Relaxed structures from a DFT study of these cases:
- tetrakis(ethylmethylamido)hafnium adsorbed on bare Cu(100)
- the reaction Hf(NEtMe)4 → Hf(NEtMe)3* + NEtMe* (Hf(NEtMe)4 = tetrakis(ethylmethylamido)hafnium) on bare Cu(100)
- the reaction Hf(NEtMe)4 → C12H31HfN4* + H* (by C-H scission; Hf(NEtMe)4 = tetrakis(ethylmethylamido)hafnium) on bare Cu(100)

They can include metastable forms and reference structures, such as a clean host or a free molecule. Learned potentials proposed many of the starting structures, and made any amorphous part.

A slab (C12Cu64H32HfN4), relaxed in r2SCAN+rVV10 with the first 32 atoms held:
113
Lattice="10.07 0 0 0 10.07 0 0 0 27.5" pbc="T T F"
Cu 1.259 1.259 6
Cu 3.776 1.259 6
Cu 6.294 1.259 6
Cu 8.811 1.259 6
Cu 1.259 3.776 6
Cu 3.776 3.776 6
Cu 6.294 3.776 6
Cu 8.811 3.776 6
Cu 1.259 6.294 6
Cu 3.776 6.294 6
Cu 6.294 6.294 6
Cu 8.811 6.294 6
Cu 1.259 8.811 6
Cu 3.776 8.811 6
Cu 6.294 8.811 6
Cu 8.811 8.811 6
Cu 0 0 7.78
Cu 2.518 0 7.78
Cu 5.035 0 7.78
Cu 7.552 0 7.78
Cu 0 2.518 7.78
Cu 2.518 2.518 7.78
Cu 5.035 2.518 7.78
Cu 7.552 2.518 7.78
Cu 0 5.035 7.78
Cu 2.518 5.035 7.78
Cu 5.035 5.035 7.78
Cu 7.552 5.035 7.78
Cu 0 7.552 7.78
Cu 2.518 7.552 7.78
Cu 5.035 7.552 7.78
Cu 7.552 7.552 7.78
Cu 3.771 6.293 9.548
Cu 6.267 1.244 9.599
Cu 1.288 1.277 9.591
Cu 3.785 1.262 9.639
Cu 8.812 1.257 9.552
Cu 1.288 3.748 9.607
Cu 3.763 3.741 9.606
Cu 6.302 3.783 9.557
Cu 8.823 3.784 9.561
Cu 1.246 6.278 9.557
Cu 6.302 6.306 9.559
Cu 8.812 6.297 9.564
Cu 1.247 8.804 9.55
Cu 3.794 8.838 9.59
Cu 6.267 8.843 9.609
Cu 8.794 8.803 9.562
Cu 7.568 0.013 11.29
Cu 7.579 2.517 11.284
Cu 10.059 2.513 11.278
Cu 5.108 2.568 11.333
Cu 7.558 5.037 11.298
Cu 10.061 5.04 11.297
Cu 2.52 5.05 11.281
Cu 5.035 5.063 11.267
Cu 2.497 7.53 11.269
Cu 5.029 7.542 11.272
Cu 7.554 7.547 11.301
Cu 10.066 7.553 11.306
Cu 2.468 10.011 11.274
Cu 10.048 10.061 11.277
Cu 4.968 0.078 11.575
Cu 2.6 2.45 11.567
H 5.368 5.269 13.427
H 6.768 8.77 13.437
H 0.569 1.188 13.506
H 2.048 4.462 13.532
H 4.635 7.739 13.52
H 3.165 8.702 13.618
N 2.327 2.38 13.66
H 0.586 3.544 13.725
N 4.965 9.823 13.698
H 2.028 0.282 13.833
H 6.95 0.398 13.806
H 8.209 1.996 13.811
H 7.484 4.334 13.817
H 3.904 4.428 13.927
Hf 4.371 1.804 14.046
C 4.184 8.626 14.006
C 1.517 1.224 14.069
C 1.626 3.607 14.081
C 6.371 9.58 14.078
N 5.697 3.341 14.24
C 4.951 4.582 14.195
C 7.068 3.659 14.593
C 7.998 2.482 14.77
H 1.289 1.234 15.14
H 4.141 8.417 15.081
H 8.95 2.831 15.175
H 4.984 5.118 15.158
H 7.588 1.745 15.463
H 7.05 4.254 15.523
C 6.629 9.218 15.536
C 1.648 3.908 15.575
H 7.708 9.201 15.71
H 1.032 4.788 15.772
H 6.245 8.227 15.782
H 2.66 4.112 15.927
H 2.995 9.948 15.97
N 4.181 1.62 16.096
H 1.252 3.082 16.17
H 6.178 9.946 16.211
H 4.959 3.487 16.601
C 3.451 0.529 16.716
C 4.605 2.585 17.101
H 4.088 9.962 17.345
H 2.639 0.908 17.358
H 6.613 1.859 17.488
H 3.732 2.882 17.708
C 5.703 2.095 18.043
H 5.402 1.204 18.597
H 5.944 2.87 18.773

A slab (C12Cu64H32HfN4), relaxed in r2SCAN+rVV10 with the first 32 atoms held:
113
Lattice="10.07 0 0 0 10.07 0 0 0 27.5" pbc="T T F"
Cu 1.259 1.259 6
Cu 3.776 1.259 6
Cu 6.294 1.259 6
Cu 8.811 1.259 6
Cu 1.259 3.776 6
Cu 3.776 3.776 6
Cu 6.294 3.776 6
Cu 8.811 3.776 6
Cu 1.259 6.294 6
Cu 3.776 6.294 6
Cu 6.294 6.294 6
Cu 8.811 6.294 6
Cu 1.259 8.811 6
Cu 3.776 8.811 6
Cu 6.294 8.811 6
Cu 8.811 8.811 6
Cu 0 0 7.78
Cu 2.518 0 7.78
Cu 5.035 0 7.78
Cu 7.552 0 7.78
Cu 0 2.518 7.78
Cu 2.518 2.518 7.78
Cu 5.035 2.518 7.78
Cu 7.552 2.518 7.78
Cu 0 5.035 7.78
Cu 2.518 5.035 7.78
Cu 5.035 5.035 7.78
Cu 7.552 5.035 7.78
Cu 0 7.552 7.78
Cu 2.518 7.552 7.78
Cu 5.035 7.552 7.78
Cu 7.552 7.552 7.78
Cu 1.253 1.252 9.544
Cu 1.27 3.788 9.549
Cu 6.285 6.288 9.548
Cu 8.822 6.303 9.546
Cu 3.795 1.27 9.568
Cu 8.759 1.258 9.645
Cu 6.31 3.733 9.623
Cu 3.808 3.76 9.587
Cu 8.803 3.758 9.587
Cu 1.266 6.303 9.558
Cu 3.768 6.283 9.558
Cu 1.242 8.804 9.56
Cu 3.763 8.806 9.557
Cu 6.304 8.834 9.58
Cu 8.781 8.848 9.6
Cu 6.33 1.269 9.665
Cu 2.481 0.004 11.274
Cu 0.066 2.508 11.256
Cu 2.528 2.524 11.264
Cu 2.517 5.041 11.291
Cu 5.038 5.025 11.29
Cu 0.013 5.052 11.269
Cu 7.558 5.092 11.263
Cu 5.018 7.532 11.261
Cu 7.56 7.537 11.26
Cu 2.509 7.556 11.306
Cu 10.069 7.551 11.298
Cu 4.985 10.046 11.265
Cu 10.067 10.068 11.292
Cu 5.066 2.471 11.456
Cu 7.617 2.581 11.544
Cu 7.463 10.057 11.585
H 7.868 5.051 13.326
H 3.006 0.652 13.383
H 5.617 8.397 13.381
H 9.951 2.066 13.487
H 9.983 3.833 13.538
H 2.727 3.039 13.63
H 4.457 4.83 13.62
N 8.058 2.983 13.706
H 7.116 7.553 13.691
H 9.149 8.664 13.683
N 7.275 9.65 13.7
H 4.518 9.967 13.842
H 6.43 4.268 13.942
H 9.241 0.31 14.047
Hf 6.528 1.568 14.009
N 4.503 2.013 14.038
C 9.491 2.942 13.961
C 6.518 8.426 14.011
C 3.842 0.721 14.108
C 7.517 4.297 14.07
C 8.643 9.482 14.217
C 3.529 3.033 14.398
C 4.05 4.441 14.564
H 3.227 5.102 14.845
H 9.732 2.912 15.032
H 3.433 0.518 15.11
H 3.034 2.722 15.335
H 4.819 4.5 15.338
H 8.656 9.258 15.289
C 7.864 4.808 15.462
C 6.115 8.261 15.472
H 8.926 5.042 15.55
H 5.543 7.336 15.587
H 7.31 5.729 15.653
H 5.49 9.09 15.808
H 8.743 1.349 16.069
N 6.647 1.587 16.076
H 6.978 8.207 16.138
H 7.594 4.079 16.226
H 4.604 1.524 16.472
C 7.912 1.426 16.769
C 5.543 1.577 17.023
H 7.916 0.514 17.388
H 8.141 2.267 17.438
H 5.402 3.713 17.38
H 5.598 0.664 17.642
C 5.483 2.788 17.954
H 4.609 2.715 18.606
H 6.363 2.861 18.594

A slab (C12Cu64H32HfN4), relaxed in r2SCAN+rVV10 with the first 32 atoms held:
113
Lattice="10.07 0 0 0 10.07 0 0 0 27.5" pbc="T T F"
Cu 1.259 1.259 6
Cu 3.776 1.259 6
Cu 6.294 1.259 6
Cu 8.811 1.259 6
Cu 1.259 3.776 6
Cu 3.776 3.776 6
Cu 6.294 3.776 6
Cu 8.811 3.776 6
Cu 1.259 6.294 6
Cu 3.776 6.294 6
Cu 6.294 6.294 6
Cu 8.811 6.294 6
Cu 1.259 8.811 6
Cu 3.776 8.811 6
Cu 6.294 8.811 6
Cu 8.811 8.811 6
Cu 0 0 7.78
Cu 2.518 0 7.78
Cu 5.035 0 7.78
Cu 7.552 0 7.78
Cu 0 2.518 7.78
Cu 2.518 2.518 7.78
Cu 5.035 2.518 7.78
Cu 7.552 2.518 7.78
Cu 0 5.035 7.78
Cu 2.518 5.035 7.78
Cu 5.035 5.035 7.78
Cu 7.552 5.035 7.78
Cu 0 7.552 7.78
Cu 2.518 7.552 7.78
Cu 5.035 7.552 7.78
Cu 7.552 7.552 7.78
Cu 8.811 1.246 9.541
Cu 8.815 3.785 9.545
Cu 1.287 1.279 9.597
Cu 6.259 1.278 9.595
Cu 1.291 3.763 9.597
Cu 6.267 3.762 9.591
Cu 1.265 6.284 9.571
Cu 3.773 6.287 9.555
Cu 6.291 6.292 9.569
Cu 8.817 6.305 9.558
Cu 1.249 8.81 9.557
Cu 3.777 8.822 9.556
Cu 6.298 8.814 9.563
Cu 8.807 8.8 9.559
Cu 3.776 1.312 9.662
Cu 3.779 3.725 9.653
Cu 7.584 2.506 11.249
Cu 10.028 2.512 11.257
Cu 0.007 5.042 11.279
Cu 2.547 5.046 11.332
Cu 7.572 5.045 11.262
Cu 5.019 5.057 11.294
Cu 2.513 7.556 11.278
Cu 5.029 7.559 11.283
Cu 7.551 7.554 11.308
Cu 10.067 7.552 11.308
Cu 2.516 10.035 11.282
Cu 5.032 10.049 11.291
Cu 7.559 10.067 11.281
Cu 10.054 10.059 11.275
Cu 5.087 2.529 11.607
Cu 2.478 2.557 11.574
H 1.401 0.357 13.309
H 5.152 9.971 13.433
H 0.42 3.738 13.528
H 7.431 3.753 13.509
H 6 4.744 13.509
H 9.981 2.061 13.55
H 1.911 6.722 13.612
H 4.19 7.477 13.571
H 7.232 1.352 13.694
N 1.985 2.349 13.737
N 5.601 2.663 13.685
H 3.087 0.537 13.811
C 2.078 0.909 13.99
C 0.607 2.779 14.026
C 6.43 3.843 13.967
Hf 3.709 3.556 14.117
H 1.522 5.128 14.195
H 5.483 6.454 14.212
C 6.316 1.525 14.286
N 3.558 5.591 14.266
C 5.557 0.227 14.406
C 2.163 5.994 14.408
C 4.439 6.73 14.353
H 6.236 9.508 14.737
H 1.781 0.638 15.011
H 4.734 0.291 15.12
H 6.556 3.999 15.051
H 6.649 1.832 15.291
H 4.363 7.243 15.321
C 0.267 2.894 15.508
H 9.309 3.247 15.621
C 1.762 6.565 15.765
H 0.693 6.786 15.758
H 0.345 1.934 16.021
H 0.934 3.6 16.009
H 2.288 7.495 15.984
H 3.174 1.336 16.187
N 3.852 3.304 16.164
H 4.426 5.285 16.561
H 1.964 5.855 16.568
C 3.513 2.092 16.896
C 4.319 4.334 17.078
H 5.545 1.361 17.152
H 5.288 4.087 17.529
H 2.652 2.293 17.558
C 4.637 1.497 17.744
H 3.609 4.477 17.91
H 4.335 0.522 18.134
H 4.882 2.13 18.597

A slab (C12Cu64H32HfN4), relaxed in r2SCAN+rVV10 with the first 32 atoms held:
113
Lattice="10.07 0 0 0 10.07 0 0 0 27.5" pbc="T T F"
Cu 1.259 1.259 6
Cu 3.776 1.259 6
Cu 6.294 1.259 6
Cu 8.811 1.259 6
Cu 1.259 3.776 6
Cu 3.776 3.776 6
Cu 6.294 3.776 6
Cu 8.811 3.776 6
Cu 1.259 6.294 6
Cu 3.776 6.294 6
Cu 6.294 6.294 6
Cu 8.811 6.294 6
Cu 1.259 8.811 6
Cu 3.776 8.811 6
Cu 6.294 8.811 6
Cu 8.811 8.811 6
Cu 0 0 7.78
Cu 2.518 0 7.78
Cu 5.035 0 7.78
Cu 7.552 0 7.78
Cu 0 2.518 7.78
Cu 2.518 2.518 7.78
Cu 5.035 2.518 7.78
Cu 7.552 2.518 7.78
Cu 0 5.035 7.78
Cu 2.518 5.035 7.78
Cu 5.035 5.035 7.78
Cu 7.552 5.035 7.78
Cu 0 7.552 7.78
Cu 2.518 7.552 7.78
Cu 5.035 7.552 7.78
Cu 7.552 7.552 7.78
Cu 8.828 1.242 9.543
Cu 8.805 3.785 9.537
Cu 3.77 8.818 9.539
Cu 6.305 8.8 9.547
Cu 1.303 1.285 9.59
Cu 3.795 1.316 9.636
Cu 6.287 1.268 9.582
Cu 1.288 3.768 9.572
Cu 6.239 3.765 9.648
Cu 1.242 6.304 9.553
Cu 3.781 6.268 9.579
Cu 6.257 6.253 9.597
Cu 8.792 6.304 9.557
Cu 1.246 8.827 9.556
Cu 8.814 8.802 9.559
Cu 3.81 3.758 9.685
Cu 0.02 2.521 11.243
Cu 7.641 2.502 11.244
Cu 2.526 0.007 11.275
Cu 10.066 0 11.287
Cu 7.538 5.04 11.275
Cu 10.027 5.042 11.268
Cu 2.449 5.075 11.27
Cu 7.547 7.549 11.298
Cu 2.501 7.587 11.254
Cu 5.035 7.561 11.254
Cu 10.061 7.555 11.307
Cu 5.035 10.008 11.264
Cu 7.558 10.052 11.278
Cu 2.579 2.596 11.537
Cu 5.148 2.4 11.582
Cu 4.928 5.028 11.578
H 0.31 3.708 13.321
H 7.113 3.78 13.394
H 2.657 6.191 13.375
H 7.847 2.179 13.502
H 4.113 9.952 13.464
H 2.065 0.627 13.644
H 0.48 1.382 13.627
H 6.07 7.003 13.626
H 3.849 7.442 13.553
N 5.737 2.188 13.693
H 6.577 0.263 13.762
N 4.602 5.492 13.789
N 2.084 2.729 13.884
C 7.041 2.819 13.907
H 1.562 4.76 13.911
Hf 4.061 3.437 14.014
C 3.524 6.48 13.985
C 1.474 1.421 14.101
C 1.093 3.789 14.105
H 6.704 5.452 14.147
C 5.849 6.119 14.244
C 5.842 0.863 14.328
C 4.547 0.102 14.45
H 4.726 9.217 14.949
H 3.812 0.65 15.043
H 7.254 2.957 14.978
H 1.342 1.18 15.166
H 6.26 1.012 15.336
H 5.789 6.445 15.289
C 3.084 6.686 15.43
C 0.409 3.829 15.466
H 9.75 4.643 15.462
H 2.268 7.413 15.461
H 9.94 2.903 15.678
H 2.735 5.751 15.874
N 4.171 3.296 16.072
H 5.91 4.487 16.076
H 3.892 7.068 16.057
H 1.116 4.01 16.275
H 2.464 2.182 16.457
C 5.266 3.947 16.769
C 3.292 2.62 17.012
H 4.474 0.807 17.223
H 5.907 3.239 17.309
H 4.893 4.679 17.505
H 2.847 3.361 17.702
C 3.952 1.528 17.855
H 3.191 0.992 18.427
H 4.669 1.935 18.569

A slab (C12Cu64H32HfN4), relaxed in r2SCAN+rVV10 with the first 32 atoms held:
113
Lattice="10.07 0 0 0 10.07 0 0 0 27.5" pbc="T T F"
Cu 1.259 1.259 6
Cu 3.776 1.259 6
Cu 6.294 1.259 6
Cu 8.811 1.259 6
Cu 1.259 3.776 6
Cu 3.776 3.776 6
Cu 6.294 3.776 6
Cu 8.811 3.776 6
Cu 1.259 6.294 6
Cu 3.776 6.294 6
Cu 6.294 6.294 6
Cu 8.811 6.294 6
Cu 1.259 8.811 6
Cu 3.776 8.811 6
Cu 6.294 8.811 6
Cu 8.811 8.811 6
Cu 0 0 7.78
Cu 2.518 0 7.78
Cu 5.035 0 7.78
Cu 7.552 0 7.78
Cu 0 2.518 7.78
Cu 2.518 2.518 7.78
Cu 5.035 2.518 7.78
Cu 7.552 2.518 7.78
Cu 0 5.035 7.78
Cu 2.518 5.035 7.78
Cu 5.035 5.035 7.78
Cu 7.552 5.035 7.78
Cu 0 7.552 7.78
Cu 2.518 7.552 7.78
Cu 5.035 7.552 7.78
Cu 7.552 7.552 7.78
Cu 8.782 1.244 9.6
Cu 1.253 1.259 9.554
Cu 3.805 1.281 9.597
Cu 6.294 1.261 9.638
Cu 3.802 3.748 9.612
Cu 6.273 3.742 9.598
Cu 1.264 3.783 9.556
Cu 8.811 3.777 9.557
Cu 1.263 6.293 9.559
Cu 3.771 6.279 9.56
Cu 6.294 6.295 9.554
Cu 8.819 6.302 9.558
Cu 1.25 8.803 9.554
Cu 3.776 8.807 9.552
Cu 6.32 8.841 9.596
Cu 8.789 8.843 9.609
Cu 0.027 0.003 11.281
Cu 0.003 2.529 11.285
Cu 2.486 2.519 11.275
Cu 7.587 2.562 11.331
Cu 0.008 5.038 11.289
Cu 2.508 5.041 11.297
Cu 5.042 5.045 11.286
Cu 7.547 5.047 11.268
Cu 0.015 7.54 11.287
Cu 5.029 7.536 11.272
Cu 7.558 7.54 11.277
Cu 2.521 7.553 11.296
Cu 5.003 10.019 11.289
Cu 2.506 10.06 11.263
Cu 7.474 0.093 11.59
Cu 5.1 2.465 11.599
H 7.774 7.845 13.348
H 9.76 9.287 13.336
H 3.104 3.681 13.447
H 2.896 1.2 13.451
H 7.305 4.897 13.465
H 5.174 5.101 13.456
H 5.339 8.411 13.482
H 4.343 0.222 13.631
H 9.568 0.968 13.596
H 9.061 4.922 13.631
N 4.689 2.318 13.734
N 7.762 9.928 13.718
C 9.21 10.057 13.917
C 3.859 1.136 13.989
Hf 6.74 1.75 14.062
H 0.677 2.683 14.085
C 8.127 4.633 14.143
C 7.403 8.558 14.122
C 3.914 3.488 14.177
C 4.709 4.75 14.391
C 5.943 8.297 14.394
N 8.092 3.233 14.484
H 4.047 5.55 14.73
H 5.819 7.267 14.731
H 0.696 4.226 14.929
C 0.471 3.164 15.048
H 8.032 5.271 15.039
H 7.983 8.297 15.02
H 9.496 9.903 14.969
H 3.65 1.021 15.062
H 3.398 3.23 15.113
H 5.502 4.61 15.13
H 5.553 8.969 15.161
C 9.103 2.924 15.495
H 8.994 1.881 15.799
H 1.162 2.758 15.791
N 6.377 1.254 16.044
H 4.749 2.542 16.266
H 7.827 9.814 16.268
H 8.906 3.52 16.401
C 7.14 0.338 16.867
C 5.504 2.063 16.887
H 6.713 3.855 17.025
H 6.48 9.708 17.403
H 7.744 0.852 17.628
H 4.956 1.403 17.581
C 6.213 3.152 17.694
H 5.492 3.707 18.298
H 6.963 2.74 18.371

A slab (C12Cu64H32HfN4), relaxed in r2SCAN+rVV10 with the first 32 atoms held:
113
Lattice="10.07 0 0 0 10.07 0 0 0 27.5" pbc="T T F"
Cu 1.259 1.259 6
Cu 3.776 1.259 6
Cu 6.294 1.259 6
Cu 8.811 1.259 6
Cu 1.259 3.776 6
Cu 3.776 3.776 6
Cu 6.294 3.776 6
Cu 8.811 3.776 6
Cu 1.259 6.294 6
Cu 3.776 6.294 6
Cu 6.294 6.294 6
Cu 8.811 6.294 6
Cu 1.259 8.811 6
Cu 3.776 8.811 6
Cu 6.294 8.811 6
Cu 8.811 8.811 6
Cu 0 0 7.78
Cu 2.518 0 7.78
Cu 5.035 0 7.78
Cu 7.552 0 7.78
Cu 0 2.518 7.78
Cu 2.518 2.518 7.78
Cu 5.035 2.518 7.78
Cu 7.552 2.518 7.78
Cu 0 5.035 7.78
Cu 2.518 5.035 7.78
Cu 5.035 5.035 7.78
Cu 7.552 5.035 7.78
Cu 0 7.552 7.78
Cu 2.518 7.552 7.78
Cu 5.035 7.552 7.78
Cu 7.552 7.552 7.78
Cu 3.758 8.808 9.535
Cu 6.297 8.813 9.544
Cu 1.27 1.256 9.561
Cu 3.805 1.295 9.597
Cu 6.293 1.292 9.596
Cu 8.815 1.267 9.573
Cu 1.275 3.77 9.562
Cu 6.255 3.777 9.649
Cu 8.811 3.781 9.556
Cu 1.249 6.293 9.561
Cu 3.785 6.258 9.597
Cu 6.266 6.266 9.593
Cu 8.798 6.288 9.569
Cu 1.245 8.811 9.554
Cu 8.817 8.811 9.558
Cu 3.835 3.777 9.665
Cu 5.014 7.585 11.25
Cu 5.017 10.034 11.238
Cu 0.035 2.51 11.296
Cu 2.528 2.512 11.302
Cu 7.62 2.565 11.319
Cu 2.473 5.032 11.29
Cu 7.533 5.033 11.319
Cu 10.058 5.023 11.285
Cu 2.495 7.562 11.27
Cu 7.546 7.554 11.268
Cu 10.061 7.556 11.297
Cu 0.007 10.067 11.303
Cu 2.509 10.056 11.274
Cu 7.563 10.061 11.262
Cu 5.121 2.483 11.585
Cu 5.05 5.068 11.603
H 6.519 0.07 13.25
H 4.61 7.601 13.314
H 4.1 0.217 13.394
H 2.611 2.207 13.503
H 8.505 5.737 13.493
H 2.659 6.007 13.451
H 7.042 7.172 13.521
H 7.512 1.493 13.6
H 2.991 4.278 13.642
H 9.805 4.574 13.67
N 4.706 5.524 13.746
N 5.416 1.813 13.783
C 6.603 0.965 13.901
C 3.284 5.271 13.99
C 4.979 6.919 14.116
C 4.267 0.988 14.176
H 9.632 1.869 14.243
Hf 5.948 3.838 14.153
C 8.928 5.008 14.187
C 2.979 1.727 14.424
C 6.423 7.233 14.425
N 7.957 4.008 14.556
H 2.204 1.023 14.731
H 6.511 8.25 14.809
H 6.732 0.596 14.931
H 4.357 7.173 14.987
H 4.538 0.423 15.082
H 0.534 3.052 15.114
H 3.042 5.349 15.06
H 9.305 5.559 15.066
C 9.75 2.38 15.205
H 3.096 2.492 15.195
H 6.837 6.551 15.173
C 8.482 3.13 15.598
H 7.711 2.406 15.877
H 9.997 1.634 15.965
N 5.304 3.743 16.119
H 5.487 1.659 16.343
H 4.849 5.77 16.307
H 8.682 3.717 16.511
C 5.305 2.55 16.94
C 5.095 4.922 16.947
H 7.169 5.503 17.198
H 4.336 2.416 17.447
H 4.218 4.763 17.596
H 6.076 2.57 17.723
C 6.29 5.313 17.819
H 6.068 6.219 18.387
H 6.548 4.53 18.534

A slab (C12Cu64H32HfN4), relaxed in r2SCAN+rVV10 with the first 32 atoms held:
113
Lattice="10.07 0 0 0 10.07 0 0 0 27.5" pbc="T T F"
Cu 1.259 1.259 6
Cu 3.776 1.259 6
Cu 6.294 1.259 6
Cu 8.811 1.259 6
Cu 1.259 3.776 6
Cu 3.776 3.776 6
Cu 6.294 3.776 6
Cu 8.811 3.776 6
Cu 1.259 6.294 6
Cu 3.776 6.294 6
Cu 6.294 6.294 6
Cu 8.811 6.294 6
Cu 1.259 8.811 6
Cu 3.776 8.811 6
Cu 6.294 8.811 6
Cu 8.811 8.811 6
Cu 0 0 7.78
Cu 2.518 0 7.78
Cu 5.035 0 7.78
Cu 7.552 0 7.78
Cu 0 2.518 7.78
Cu 2.518 2.518 7.78
Cu 5.035 2.518 7.78
Cu 7.552 2.518 7.78
Cu 0 5.035 7.78
Cu 2.518 5.035 7.78
Cu 5.035 5.035 7.78
Cu 7.552 5.035 7.78
Cu 0 7.552 7.78
Cu 2.518 7.552 7.78
Cu 5.035 7.552 7.78
Cu 7.552 7.552 7.78
Cu 1.269 3.779 9.527
Cu 8.804 3.767 9.539
Cu 8.813 6.289 9.549
Cu 1.241 1.23 9.573
Cu 8.824 1.238 9.59
Cu 3.769 1.269 9.557
Cu 6.285 1.263 9.561
Cu 3.789 3.8 9.601
Cu 6.262 3.802 9.6
Cu 1.277 6.291 9.556
Cu 3.8 6.287 9.599
Cu 6.274 6.293 9.589
Cu 1.25 8.836 9.593
Cu 3.796 8.793 9.6
Cu 6.27 8.786 9.593
Cu 8.836 8.838 9.588
Cu 2.545 0.035 11.322
Cu 5.025 0.016 11.312
Cu 7.506 0.007 11.286
Cu 2.477 2.513 11.318
Cu 5.016 2.509 11.31
Cu 7.548 2.513 11.285
Cu 0.007 2.552 11.256
Cu 0.007 5.018 11.297
Cu 2.467 5.007 11.305
Cu 7.605 5.016 11.264
Cu 0.008 7.499 11.276
Cu 2.495 7.57 11.268
Cu 7.609 7.57 11.26
Cu 5.03 5.012 11.475
Cu 5.062 7.586 11.489
Cu 10.063 10.059 11.506
N 5.09 6.29 13.014
H 7.188 6.091 13.194
H 3.019 6.335 13.277
H 8.03 0.411 13.624
Hf 1.067 1.654 13.604
H 0.408 7.839 13.61
H 4.151 2.69 13.714
N 10.048 9.915 13.681
H 8.228 2.49 13.777
C 6.299 6.216 13.832
H 8.304 8.76 13.818
H 1.821 8.887 13.776
H 5.132 0.409 13.889
C 3.925 6.294 13.906
H 8.451 4.215 13.958
C 0.781 8.761 14.09
C 8.662 9.749 14.145
H 1.006 5.519 14.223
C 8.652 3.251 14.443
H 6.466 7.124 14.427
H 3.991 8.404 14.371
H 3.873 5.339 14.458
H 6.262 5.357 14.522
C 5.198 1.112 14.729
N 2.741 1.559 14.731
H 6.163 1.618 14.668
C 4.07 2.131 14.658
N 10.068 3.023 14.653
C 3.887 7.451 14.898
H 9.566 5.78 15.102
C 0.518 5.405 15.196
H 0.763 8.604 15.175
H 8.097 3.221 15.394
H 2.936 7.452 15.435
H 4.194 2.867 15.472
C 0.556 3.944 15.635
H 4.683 7.381 15.642
H 5.171 0.542 15.661
C 8.478 9.899 15.65
H 1.594 3.657 15.824
H 1.037 6.031 15.925
H 7.426 9.768 15.907
H 8.792 0.823 15.979
C 2.448 0.931 16.011
H 1.378 0.689 16.084
H 9.048 9.153 16.207
H 2.998 10.065 16.168
H 0.011 3.838 16.588
H 2.675 1.609 16.847

A slab (C12Cu64H32HfN4), relaxed in r2SCAN+rVV10 with the first 32 atoms held:
113
Lattice="10.07 0 0 0 10.07 0 0 0 27.5" pbc="T T F"
Cu 1.259 1.259 6
Cu 3.776 1.259 6
Cu 6.294 1.259 6
Cu 8.811 1.259 6
Cu 1.259 3.776 6
Cu 3.776 3.776 6
Cu 6.294 3.776 6
Cu 8.811 3.776 6
Cu 1.259 6.294 6
Cu 3.776 6.294 6
Cu 6.294 6.294 6
Cu 8.811 6.294 6
Cu 1.259 8.811 6
Cu 3.776 8.811 6
Cu 6.294 8.811 6
Cu 8.811 8.811 6
Cu 0 0 7.78
Cu 2.518 0 7.78
Cu 5.035 0 7.78
Cu 7.552 0 7.78
Cu 0 2.518 7.78
Cu 2.518 2.518 7.78
Cu 5.035 2.518 7.78
Cu 7.552 2.518 7.78
Cu 0 5.035 7.78
Cu 2.518 5.035 7.78
Cu 5.035 5.035 7.78
Cu 7.552 5.035 7.78
Cu 0 7.552 7.78
Cu 2.518 7.552 7.78
Cu 5.035 7.552 7.78
Cu 7.552 7.552 7.78
Cu 1.265 6.292 9.508
Cu 6.282 6.29 9.537
Cu 8.83 6.296 9.543
Cu 1.234 1.28 9.567
Cu 3.789 1.274 9.567
Cu 8.781 1.267 9.637
Cu 6.313 3.732 9.606
Cu 1.261 3.774 9.556
Cu 3.785 3.771 9.599
Cu 8.827 3.767 9.592
Cu 3.765 6.284 9.552
Cu 1.245 8.812 9.558
Cu 3.75 8.793 9.57
Cu 6.302 8.829 9.571
Cu 8.798 8.838 9.61
Cu 6.342 1.259 9.662
Cu 7.545 5.089 11.24
Cu 7.563 7.523 11.247
Cu 2.487 0.004 11.274
Cu 2.533 2.528 11.283
Cu 5.033 5.029 11.281
Cu 0.036 5.071 11.313
Cu 2.515 5.056 11.332
Cu 0.016 7.54 11.33
Cu 2.497 7.544 11.341
Cu 5.017 7.529 11.253
Cu 4.984 10.047 11.261
Cu 0.009 10.063 11.29
Cu 0.05 2.545 11.411
Cu 5.065 2.477 11.44
Cu 7.593 2.554 11.498
Cu 7.473 10.017 11.562
H 1.253 6.279 12.003
H 8.286 5.021 13.186
C 9.594 2.818 13.328
H 5.636 8.384 13.393
H 3.087 0.711 13.452
N 8.173 2.953 13.536
H 4.675 4.8 13.611
H 7.134 7.513 13.629
H 0.065 3.686 13.713
H 9.161 8.549 13.74
N 7.327 9.604 13.655
H 10.017 1.919 13.784
H 2.882 3.098 13.796
H 6.736 4.456 13.794
H 9.322 0.217 13.908
C 7.813 4.323 13.92
H 4.57 9.966 13.902
Hf 6.649 1.547 13.962
C 6.563 8.39 13.985
N 4.642 2.009 14.096
C 3.93 0.746 14.171
C 8.691 9.439 14.184
C 3.734 3.07 14.505
C 4.337 4.452 14.597
H 3.581 5.161 14.94
H 3.523 0.562 15.178
H 5.179 4.48 15.293
C 8.23 4.755 15.32
H 8.705 9.342 15.274
H 8.045 5.826 15.431
H 3.302 2.795 15.483
H 9.291 4.578 15.498
C 6.223 8.206 15.46
H 5.678 7.268 15.588
H 9.094 1.774 15.83
H 5.594 9.018 15.83
N 6.999 1.624 15.998
H 7.654 4.222 16.077
H 7.114 8.163 16.089
H 5.029 1.187 16.531
C 8.322 1.663 16.593
C 5.974 1.447 17.015
H 8.535 0.743 17.159
H 8.448 2.502 17.29
H 5.409 3.52 17.295
H 6.238 0.59 17.659
C 5.734 2.671 17.898
H 6.633 2.964 18.443
H 4.957 2.459 18.635
